Relaxed point defects in TaIr2O6 (P42/mnm)

Each is one defect in a periodic cell, named by the atoms that it adds and removes. Nearby atoms may have rearranged, and its site needn't be the most stable one. Unless it was free, the lattice is the bulk crystal's, which may come from another functional.

One O vacancy (Ir16O47Ta8, net moment 5.8 μB), relaxed in r2SCAN:
71
Lattice="-9.3128 0 0 4.6564 4.6564 9.2318 0 18.6256 18.4636" pbc="T T T"
O -5.593 0.912 1.449
O -0.909 0.947 1.458
Ta -6.995 2.318 4.5
O 0.888 3.741 4.615
O -3.743 3.766 4.629
O -6.089 3.224 6.075
O -1.397 3.251 6.103
O -7.914 6.057 6.097
Ir -4.676 4.637 6.194
Ir -0.005 4.655 6.182
O -3.275 6.038 6.201
Ir -6.988 6.994 7.668
O -5.565 5.603 7.774
O -0.937 5.568 7.782
Ir -2.348 6.965 7.811
O 1.424 6.086 9.232
O -6.101 7.911 9.232
O -1.408 7.904 9.232
Ir -2.348 6.965 10.653
O -3.745 8.376 10.681
O 0.927 8.398 10.722
O -0.915 10.24 10.722
O -5.584 10.251 10.731
Ir 2.325 6.994 10.796
Ir -4.658 9.308 12.281
Ir 0.022 9.334 12.295
O -1.372 7.941 12.408
O 3.251 7.916 12.36
O -3.255 10.712 12.367
O 1.425 10.738 12.373
O 3.741 10.201 13.849
Ta -2.329 11.64 13.848
O -3.743 13.079 13.835
O 0.888 13.053 13.849
O -0.89 10.226 13.861
Ta 2.318 11.631 13.963
O -6.028 12.598 15.287
O -1.406 12.572 15.335
O -7.912 15.368 15.328
O -3.231 15.394 15.323
Ir -4.635 13.991 15.4
Ir -0.001 13.965 15.414
Ir -6.976 16.294 16.899
Ir -2.329 16.297 16.872
O 0.912 13.033 17.014
O -3.729 13.054 16.973
O -5.571 14.896 16.973
O -0.927 14.907 16.964
Ta -4.614 14.012 18.464
Ta -0.012 13.979 18.464
O -3.218 15.408 18.464
O 1.43 15.393 18.464
O -6.058 17.181 18.464
O -1.422 17.203 18.464
Ta -4.647 18.614 18.464
Ta -0.072 18.554 18.464
O 0.947 17.717 19.922
Ir 2.337 16.294 20.028
O -3.718 17.698 19.963
Ir -2.329 16.297 20.055
Ir -4.661 18.624 21.513
Ir -0.019 18.606 21.502
O 1.382 20.007 21.494
O -1.432 17.193 21.62
O 3.259 17.22 21.592
O -3.257 20.027 21.599
O -0.89 19.539 23.066
O 3.741 19.514 23.078
Ta -2.329 20.953 23.079
O -3.71 22.373 26.237
O 0.938 22.355 26.196
